Relaxed structures: Fm-3m Au(111) on P312 SrGeTeO6(0001)

6 cells of Au(111) on 2 of SrGeTeO6(0001), with [1-21] along [2-1-10]; the film is strained by +0.6% and +0.6% in the plane and −0.9% along its normal. The learned potential PET-MAD placed the film on the substrate, for up to three pairs of terminations. DFT then relaxed up to 6 Å on each side of the interface, with the rest of the substrate held and the rest of the film rigid, and the same atoms of each slab alone.

The interface (Au30Ge8O48Sr8Te8), relaxed in r2SCAN+rVV10:
102
Lattice="-2.5336 4.3884 0 -7.6009 -4.3884 0 0 0 46.08" pbc="T T F"
Sr -10.077 -0.023 6.501
O -7.127 -0.027 7.626
O -6.67 -2.678 7.699
O -9.118 -1.751 7.656
O -4.068 -1.63 7.709
O -1.886 -0.025 7.73
O -4.064 1.725 7.668
Te -7.565 1.483 8.739
Ge -7.582 -1.424 8.791
Te -2.56 1.442 8.813
Ge -5.075 2.885 8.753
O -8.542 -2.694 9.85
O -6.032 -1.638 9.836
O -8.235 0.005 9.843
O -3.134 -0.051 9.871
O -5.984 1.631 9.854
O -3.509 2.743 9.874
Sr -7.599 -4.38 11.49
Sr -5.067 -0.01 11.489
O -6.648 -2.711 13.113
O -9.159 -1.664 13.113
O -4.092 -1.664 13.113
O -6.996 -0.013 13.113
O -1.929 -0.013 13.113
O -4.114 1.677 13.113
Te -5.067 -2.926 14.188
Ge -7.601 -1.463 14.188
Ge -2.534 -1.463 14.188
Te -2.534 1.463 14.188
O -8.554 -2.711 15.262
O -6.043 -1.664 15.262
O -8.206 -0.013 15.262
O -3.139 -0.013 15.262
O -6.02 1.677 15.262
O -3.509 2.724 15.262
Sr -5.067 0 16.886
Sr 0 0 16.886
O -6.648 -2.711 18.51
O -9.159 -1.664 18.51
O -4.092 -1.664 18.51
O -6.996 -0.013 18.51
O -1.929 -0.013 18.51
O -4.114 1.677 18.51
Te -5.067 -2.926 19.585
Ge -7.601 -1.463 19.585
Ge -2.534 -1.463 19.585
Te -2.534 1.463 19.585
O -8.554 -2.711 20.66
O -6.043 -1.664 20.66
O -8.206 -0.013 20.66
O -3.139 -0.013 20.66
O -6.02 1.677 20.66
O -3.509 2.724 20.66
Sr -5.058 -0.001 22.294
Sr -0.011 -0.002 22.295
O -6.677 -2.713 23.927
O -4.085 -1.673 23.934
O -6.981 -0.031 23.927
O -9.178 -1.626 23.953
O -1.915 -0.009 23.952
O -4.111 1.652 23.956
Ge -7.635 -1.467 25.046
Te -7.631 1.439 24.981
Ge -5.035 2.927 25
Te -2.506 1.481 25.059
O -8.53 -2.716 26.102
O -6.052 -1.674 26.067
O -8.125 -0.007 26.13
O -3.106 -0.042 26.093
O -6.082 1.767 26.117
O -3.575 2.63 26.162
Sr -5.084 0.041 27.269
Au -8.418 -0.084 29.904
Au -0.815 1.391 29.881
Au -3.339 2.846 29.901
Au -5.91 -1.557 30.042
Au -3.314 -0.061 30.045
Au -5.907 1.43 30.079
Au -7.603 -1.537 32.334
Au -2.487 1.417 32.334
Au -2.514 4.331 32.29
Au -5.029 -0.089 32.371
Au -7.594 1.363 32.37
Au -5.004 2.858 32.37
Au -6.739 -2.978 34.686
Au -4.205 -1.516 34.686
Au -6.739 -0.053 34.686
Au -1.671 -0.053 34.686
Au -4.205 1.41 34.686
Au -1.671 2.873 34.686
Au -5.897 -1.512 37.033
Au -8.431 -0.049 37.033
Au -3.364 -0.049 37.033
Au -5.897 1.414 37.033
Au -0.83 1.413 37.033
Au -3.364 2.876 37.033
Au -7.585 -1.511 39.434
Au -5.051 -0.048 39.434
Au -7.585 1.415 39.434
Au -2.518 1.415 39.434
Au -5.051 2.877 39.434
Au -2.518 4.34 39.434

The strained slab of Fm-3m Au(111) alone (Au30), relaxed in r2SCAN+rVV10:
30
Lattice="-2.5336 4.3884 0 -7.6009 -4.3884 0 0 0 23.04" pbc="T T F"
Au -5.88 -1.537 6.83
Au -8.414 -0.073 6.829
Au -3.345 -0.074 6.829
Au -5.879 1.389 6.829
Au -0.813 1.389 6.829
Au -3.346 2.851 6.828
Au -7.567 -1.541 9.188
Au -5.032 -0.079 9.188
Au -7.566 1.383 9.188
Au -2.499 1.385 9.189
Au -5.033 2.847 9.188
Au -2.5 4.31 9.188
Au -6.731 -2.989 11.526
Au -4.198 -1.526 11.526
Au -6.731 -0.064 11.526
Au -1.664 -0.064 11.526
Au -4.198 1.399 11.526
Au -1.664 2.862 11.526
Au -5.89 -1.523 13.874
Au -8.423 -0.06 13.874
Au -3.356 -0.06 13.874
Au -5.89 1.403 13.874
Au -0.823 1.403 13.874
Au -3.356 2.865 13.874
Au -7.577 -1.522 16.275
Au -5.044 -0.059 16.275
Au -7.577 1.404 16.275
Au -2.51 1.404 16.275
Au -5.044 2.867 16.275
Au -2.51 4.329 16.275
